Relaxed surfaces of Sc2BiPdB3C3 (P3)

Miller indices refer to the conventional cell with roughly a = 4.7 Å, c = 7.3 Å. A slab's termination, or an adsorbate's site, needn't be the most stable one. Unless it was free, the lattice is the bulk crystal's, which may come from another functional.

A (0001) slab (6 B, 2 Bi, 6 C, 2 Pd and 4 Sc atoms), relaxed in r2SCAN with the first 10 atoms held:
20
Lattice="4.6613 0 0 -2.3306 4.0368 0 0 0 27.8293" pbc="T T F"
B 1.593 0.001 11.193
C 3.137 0.002 11.193
C 0.764 1.319 11.193
B 3.864 1.379 11.193
B 1.535 2.657 11.193
C 3.091 2.716 11.193
Sc 0 0 13.072
Bi 0 2.691 14.758
Pd 2.331 1.346 15
Sc 0 0 16.617
Bi 0 2.691 7.409
Pd 2.331 1.346 7.844
Sc 0 0 9.258
B 1.599 0.001 18.496
C 3.136 0.001 18.516
C 0.764 1.321 18.516
B 3.861 1.385 18.496
B 1.532 2.652 18.496
C 3.093 2.715 18.516
Sc 0 0 20.237

A (0001) slab (6 B, 2 Bi, 6 C, 2 Pd and 4 Sc atoms), relaxed in r2SCAN with the first 10 atoms held:
20
Lattice="4.6613 0 0 -2.3306 4.0368 0 0 0 27.8982" pbc="T T F"
Sc 0 0 11.213
Bi 0 2.691 12.898
Pd 2.331 1.346 13.141
Sc 0 0 14.758
B 1.593 0.001 16.641
C 3.137 0.002 16.641
C 0.764 1.319 16.641
B 3.864 1.379 16.641
B 1.535 2.657 16.641
C 3.091 2.716 16.641
Sc 0 0 7.599
B 1.599 0 9.342
C 3.136 0.001 9.323
C 0.764 1.32 9.323
B 3.862 1.384 9.342
B 1.532 2.652 9.342
C 3.092 2.715 9.323
Sc 0 0 18.578
Pd 2.331 1.346 19.983
Bi 0 2.691 20.425

A (01-13) slab (15 B, 5 Bi, 15 C, 5 Pd and 10 Sc atoms), relaxed in r2SCAN with the first 18 atoms held:
50
Lattice="4.6613 0 0 -2.3306 14.1443 0 0 0 25.0675" pbc="T T F"
Sc 2.331 12.233 10.672
Bi 2.331 8.968 10.873
C 0.807 2.517 11.143
B 3.923 2.518 11.144
Pd 0 10.246 11.361
Sc 0 6.945 11.621
C 3.091 3.649 11.826
B 1.535 3.7 11.857
C 0.764 4.846 12.548
B 3.864 4.794 12.517
Sc 2.331 1.545 12.757
Bi 0 12.425 12.959
B 1.593 5.974 13.229
C 3.137 5.973 13.229
Pd 2.331 13.702 13.446
Sc 2.331 10.402 13.707
C 0.76 7.106 13.912
B -0.795 7.156 13.943
Sc 2.209 14.072 7.572
C 0.705 10.563 7.864
B -0.57 11.162 7.935
B 1.461 11.865 8.345
C -1.656 12.064 8.295
Bi 0.077 5.594 8.461
Sc 0.254 8.698 8.77
B -0.774 13.242 8.995
C 0.765 13.17 8.991
Pd 2.426 6.708 9.447
C 0.728 0.225 9.674
Sc 2.386 3.814 9.661
B 3.838 0.246 9.751
B 1.529 1.399 10.353
C 3.08 1.431 10.375
B 1.524 8.27 14.538
C 3.09 8.325 14.58
Sc -0.014 4.966 14.91
Bi -0.032 1.74 15.081
C 0.811 9.399 15.328
Pd 2.301 3.101 15.406
B -0.733 9.407 15.354
Sc 0 13.892 15.93
C -1.55 10.457 16.144
B 1.561 10.521 16.098
Sc 2.35 8.129 16.727
B -0.779 11.689 16.741
C 0.761 11.741 16.698
B 1.899 12.527 17.128
Pd -0.066 6.372 17.18
C -1.463 13.06 17.151
Bi 2.277 5 17.399

A (10-13) slab (15 B, 5 Bi, 15 C, 5 Pd and 10 Sc atoms), relaxed in r2SCAN with the first 20 atoms held:
50
Lattice="4.6613 0 0 2.3306 14.1443 0 0 0 25.3339" pbc="T T F"
Sc 4.661 3.808 10.672
Bi 4.661 6.983 10.724
C 3.137 13.527 11.148
B 6.254 13.526 11.148
Pd 2.331 5.956 11.627
Sc 2.331 9.096 11.621
C 5.422 12.395 11.831
B 3.866 12.344 11.861
B 6.195 11.25 12.522
C 3.094 11.198 12.553
Sc 2.331 0.352 12.757
Bi 2.331 3.527 12.81
B 3.923 10.07 13.234
C 5.468 10.071 13.233
Pd 4.661 2.5 13.713
Sc 4.661 5.64 13.707
B 1.535 8.888 13.947
C 3.091 8.939 13.916
C 5.425 7.742 14.638
B 3.864 7.793 14.607
Sc 4.525 1.971 7.58
B 1.745 4.882 7.919
C 3.017 5.482 7.853
C 0.662 3.982 8.297
B 3.778 4.185 8.349
Bi 2.359 10.426 8.466
Sc 2.534 7.334 8.784
B 1.547 2.807 9.001
C 3.086 2.883 9.003
Pd 4.695 9.399 9.564
C 0.721 1.681 9.684
Sc 4.698 12.239 9.663
B 3.831 1.663 9.762
B 1.526 0.505 10.362
C 3.077 0.474 10.385
Sc 2.327 11.062 14.924
Bi 4.649 0.1 14.986
B 1.6 6.643 15.387
C 3.145 6.654 15.373
Pd 4.65 12.936 15.489
Sc 2.363 2.122 15.924
B 3.893 5.518 16.115
C 5.444 5.575 16.152
B 1.551 4.329 16.72
C 3.09 4.285 16.691
Sc 4.703 7.889 16.794
C 0.863 2.949 17.103
B 4.232 3.497 17.098
Pd 2.29 9.646 17.203
Bi 4.632 11.017 17.445

A (10-12) slab (12 B, 4 Bi, 12 C, 4 Pd and 8 Sc atoms), relaxed in r2SCAN with the first 15 atoms held:
40
Lattice="4.6613 0 0 0 10.8896 0 0 0 24.9474" pbc="T T F"
Bi 2.331 5.08 10.997
C 3.091 10.603 11.046
B 1.535 10.559 11.086
Sc 0 7.325 11.472
Sc 2.331 1.954 11.553
B 3.864 9.612 11.944
C 0.764 9.567 11.984
Pd 0 4.245 12.08
B 1.593 8.59 12.868
C 3.137 8.591 12.868
Bi 0 2.087 13.706
C 0.76 7.61 13.755
B 3.866 7.567 13.795
Sc 2.331 4.332 14.181
Sc 0 9.85 14.262
C 3.163 3.985 7.71
B 1.883 3.411 7.779
Bi 0.042 8.061 8.207
C 0.743 2.725 8.348
B 3.863 2.699 8.357
Sc 0.034 5.023 8.669
Sc 2.346 10.082 8.9
B 1.546 1.644 9.184
C 3.101 1.591 9.172
Pd 2.374 7.294 9.473
C 0.807 0.655 10.125
B 3.922 0.659 10.102
B 1.516 6.594 14.623
C 3.076 6.564 14.667
Pd 2.345 1.052 14.785
C 0.799 5.638 15.644
B 3.914 5.666 15.618
B 1.516 4.584 16.591
C 3.058 4.745 16.597
Sc 0.382 1.468 16.676
Sc 2.326 7.126 16.757
Pd 0.237 9.017 16.805
Bi 2.581 10.312 17.063
B 4.143 3.96 17.175
C 0.767 3.401 17.342
